Relaxed structures: Pm-3m YB6(110) on Fm-3m CaS(100)

2 cells of YB6(110) on 3 of CaS(100), with [001] along [011]; the film is strained by +4.3% and −1.6% in the plane and −2.4% along its normal. The learned potential PET-MAD placed the film on the substrate, for up to three pairs of terminations. DFT then relaxed up to 6 Å on each side of the interface, with the rest of the substrate held and the rest of the film rigid, and the same atoms of each slab alone.

The interface (48 B, 21 Ca, 21 S and 8 Y atoms), relaxed in r2SCAN+rVV10:
98
Lattice="4.0193 0 0 0 12.0579 0 0 0 43.2" pbc="T T F"
S 2.013 2.008 6.75
Ca 0.003 4.017 6.832
S 2.013 6.027 6.75
Ca 0.003 8.036 6.832
S 2.013 10.046 6.75
Ca 0.003 12.055 6.832
S 0.001 -0.001 9.625
Ca 2.012 2.009 9.591
S 0.001 4.019 9.625
Ca 2.012 6.028 9.591
S 0.001 8.038 9.625
Ca 2.012 10.047 9.591
Ca 0 0 12.448
S 2.01 2.01 12.448
Ca 0 4.019 12.448
S 2.01 6.029 12.448
Ca 0 8.039 12.448
S 2.01 10.048 12.448
S 0 0 15.29
Ca 2.01 2.01 15.29
S 0 4.019 15.29
Ca 2.01 6.029 15.29
S 0 8.039 15.29
Ca 2.01 10.048 15.29
Ca 0 0 18.132
S 2.01 2.01 18.132
Ca 0 4.019 18.132
S 2.01 6.029 18.132
Ca 0 8.039 18.132
S 2.01 10.048 18.132
S 0 4 20.926
Ca 2.01 6.033 20.859
S 0 8.063 20.929
Ca 2.01 1.992 21.024
Ca 2.01 10.071 21.025
S 0 0.003 21.127
S 2.01 6.033 23.554
Ca 0 4.169 23.705
Ca 0 7.9 23.714
S 2.01 2.204 23.919
S 2.01 9.866 23.92
Ca 0.001 0.006 24.259
B 1.2 6.061 26.372
B 2.821 6.061 26.372
B 1.264 0.014 26.68
B 2.758 0.014 26.68
Y 2.011 2.575 26.661
Y 2.011 9.49 26.662
B 0.001 5.096 27.049
B 0.001 7.025 27.041
B 0.001 0.938 27.148
B 0.001 11.15 27.148
B 0.001 2.123 28.347
B 0.001 3.937 28.277
B 0.001 8.171 28.281
B 0.001 9.975 28.349
Y 2.008 5.971 29.059
B 1.206 3.04 29.19
B 2.816 3.04 29.191
B 1.206 9.064 29.196
B 2.816 9.064 29.196
Y 2.011 12.032 29.264
B 0.001 3.938 30.041
B 0.001 8.154 30.038
B 0.001 2.179 30.092
B 0.002 9.914 30.098
B 0.002 0.909 31.133
B 0.002 5.174 31.12
B 0.001 6.918 31.117
B 0.002 11.184 31.138
B 1.208 0.02 32.002
B 2.815 0.019 32.004
B 1.208 6.048 32.002
B 2.815 6.048 32.004
Y 2.014 3.05 32.149
Y 2.014 9.079 32.149
B 0.002 0.906 32.866
B 0.002 5.159 32.868
B 0.002 6.935 32.866
B 0.002 11.188 32.868
B 0.004 2.155 33.944
B 0.002 3.909 33.945
B 0.004 8.184 33.944
B 0.002 9.938 33.945
B 1.206 3.032 34.821
B 2.818 3.032 34.821
B 1.206 9.061 34.821
B 2.818 9.061 34.821
Y 2.008 0.025 34.938
Y 2.008 6.054 34.938
B 0.001 2.167 35.739
B 0.003 3.901 35.736
B 0.001 8.195 35.739
B 0.003 9.93 35.736
B 4.018 0.759 36.511
B 0.004 5.309 36.508
B 4.018 6.788 36.511
B 0.004 11.338 36.508

The strained slab of Pm-3m YB6(110) alone (48 B and 8 Y atoms), relaxed in r2SCAN+rVV10:
56
Lattice="4.0193 0 0 0 12.0579 0 0 0 23.04" pbc="T T F"
B 1.186 6.125 6.332
B 2.853 6.125 6.332
B 1.266 0.014 6.544
B 2.773 0.014 6.544
Y 2.02 2.618 6.706
Y 2.02 9.339 6.737
B 0.01 0.936 7.081
B 0.01 5.145 7.068
B 0.01 7.065 7.094
B 0.01 11.152 7.082
B 0.01 3.946 8.248
B 0.01 2.098 8.323
B 0.01 8.211 8.309
B 0.01 10.033 8.334
Y 2.02 5.908 8.999
B 1.212 3.042 9.158
B 2.827 3.042 9.158
B 1.213 9.119 9.196
B 2.826 9.119 9.196
Y 2.019 12.024 9.177
B 0.01 3.944 10.022
B 0.01 8.212 10.05
B 0.01 2.194 10.072
B 0.01 9.966 10.09
B 0.01 0.935 11.117
B 0.01 5.197 11.097
B 0.01 6.952 11.103
B 0.01 11.225 11.122
B 1.216 0.046 11.983
B 2.823 0.046 11.985
B 1.216 6.075 11.983
B 2.823 6.075 11.985
Y 2.022 3.077 12.129
Y 2.022 9.106 12.129
B 0.01 0.933 12.847
B 0.01 5.185 12.849
B 0.01 6.962 12.847
B 0.01 11.214 12.849
B 0.012 2.181 13.924
B 0.01 3.936 13.925
B 0.012 8.21 13.924
B 0.01 9.965 13.925
B 1.214 3.059 14.801
B 2.826 3.058 14.802
B 1.214 9.088 14.801
B 2.826 9.087 14.802
Y 2.017 0.051 14.919
Y 2.017 6.08 14.919
B 0.009 2.193 15.719
B 0.011 3.927 15.717
B 0.009 8.222 15.719
B 0.011 9.956 15.717
B 0.007 0.785 16.491
B 0.012 5.336 16.488
B 0.007 6.814 16.491
B 0.012 11.365 16.488

The interface (48 B, 21 Ca, 21 S and 8 Y atoms), relaxed in r2SCAN+rVV10:
98
Lattice="4.0193 0 0 0 12.0579 0 0 0 43.2" pbc="T T F"
S 2.013 2.008 7.15
S 2.013 6.027 7.15
S 2.013 10.046 7.15
Ca 0.003 4.017 7.231
Ca 0.003 8.036 7.231
Ca 0.003 12.055 7.231
S 0.001 -0.001 10.024
Ca 2.012 2.009 9.99
S 0.001 4.019 10.024
Ca 2.012 6.028 9.99
S 0.001 8.038 10.024
Ca 2.012 10.047 9.99
Ca 0 0 12.847
S 2.01 2.01 12.847
Ca 0 4.019 12.847
S 2.01 6.029 12.847
Ca 0 8.039 12.847
S 2.01 10.048 12.847
S 0 0 15.689
Ca 2.01 2.01 15.689
S 0 4.019 15.689
Ca 2.01 6.029 15.689
S 0 8.039 15.689
Ca 2.01 10.048 15.689
Ca 0 0 18.531
S 2.01 2.01 18.531
Ca 0 4.019 18.531
S 2.01 6.029 18.531
Ca 0 8.039 18.531
S 2.01 10.048 18.531
Ca 2.01 6.005 21.323
S 0 8.039 21.284
Ca 2.01 10.061 21.321
Ca 2.01 2.028 21.384
S 0 4.024 21.446
S 0 0.003 21.482
Ca 0.001 8.038 24.036
S 2.01 6.131 24.127
S 2.01 9.94 24.123
S 2.011 2.026 24.238
Ca 0.001 11.946 24.611
Ca 0.001 4.191 24.838
B 2.01 7.215 25.812
B 2.01 8.843 25.813
B 2.012 1.218 26.165
B 2.01 2.754 26.209
B 2.01 4.224 26.934
B 2.01 11.827 26.916
B 2.01 6.004 26.982
B 2.01 10.042 26.98
B 0.801 5.075 27.827
B 3.22 5.075 27.827
Y 0.001 8.096 27.83
B 0.8 10.965 27.829
B 3.22 10.965 27.829
Y 0.002 1.706 27.985
B 2.01 4.15 28.681
B 2.01 5.923 28.713
B 2.01 10.108 28.715
B 2.01 11.883 28.69
B 2.01 1.088 29.785
B 2.01 2.867 29.762
B 2.01 7.144 29.798
B 2.01 8.882 29.796
B 0.803 1.986 30.658
B 3.218 1.986 30.658
B 0.8 8.021 30.671
B 3.22 8.021 30.672
Y 4.017 11.026 30.733
Y 4.018 5.037 30.764
B 2.01 1.108 31.535
B 2.01 2.874 31.531
B 2.01 7.137 31.535
B 2.01 8.903 31.531
B 2.008 4.129 32.578
B 2.007 5.907 32.611
B 2.008 10.158 32.578
B 2.007 11.936 32.611
B 0.802 5.005 33.438
B 3.211 5.003 33.438
B 0.802 11.034 33.438
B 3.211 11.032 33.438
Y 0.001 1.673 33.513
Y 0.001 7.702 33.513
B 2.004 4.084 34.303
B 2.004 10.113 34.303
B 2.005 5.878 34.394
B 2.005 11.908 34.394
B 2.003 1.063 35.54
B 2.003 2.912 35.497
B 2.003 7.092 35.54
B 2.003 8.941 35.497
Y 4.011 4.626 35.868
Y 4.011 10.655 35.868
B 0.759 2.001 36.106
B 3.247 2 36.104
B 0.759 8.03 36.106
B 3.247 8.029 36.104

The strained slab of Pm-3m YB6(110) alone (48 B and 8 Y atoms), relaxed in r2SCAN+rVV10:
56
Lattice="4.0193 0 0 0 12.0579 0 0 0 23.04" pbc="T T F"
B 2.011 1.26 6.512
B 2.011 2.756 6.515
B 2.011 7.289 6.512
B 2.012 8.785 6.516
B 2.012 4.146 7.319
B 2.011 5.901 7.319
B 2.012 10.175 7.32
B 2.012 11.93 7.319
Y 0.001 1.986 8.093
Y 0.001 8.006 8.094
B 0.805 5.023 8.22
B 3.218 5.023 8.22
B 0.806 11.052 8.221
B 3.218 11.053 8.22
B 2.012 4.138 9.09
B 2.012 5.906 9.095
B 2.012 10.167 9.09
B 2.012 11.936 9.095
B 2.013 1.125 10.185
B 2.013 2.891 10.178
B 2.013 7.154 10.185
B 2.013 8.92 10.178
Y 0.002 5 10.985
Y 0.003 11.03 10.981
B 0.806 2.017 11.052
B 3.219 2.017 11.053
B 0.806 8.046 11.052
B 3.219 8.046 11.053
B 2.013 1.14 11.924
B 2.013 2.906 11.92
B 2.013 7.169 11.924
B 2.013 8.935 11.92
B 2.01 4.161 12.966
B 2.01 5.939 12.999
B 2.01 10.19 12.966
B 2.01 11.968 12.999
B 0.804 5.037 13.826
B 3.213 5.035 13.827
B 0.804 11.066 13.826
B 3.213 11.064 13.827
Y 0.003 1.705 13.901
Y 0.003 7.734 13.901
B 2.006 4.116 14.692
B 2.006 10.145 14.692
B 2.007 5.91 14.782
B 2.007 11.939 14.782
B 2.006 1.095 15.929
B 2.005 2.944 15.886
B 2.006 7.124 15.929
B 2.005 8.973 15.886
Y 4.013 4.658 16.257
Y 4.013 10.687 16.257
B 0.761 2.033 16.495
B 3.25 2.032 16.493
B 0.761 8.062 16.495
B 3.25 8.061 16.493
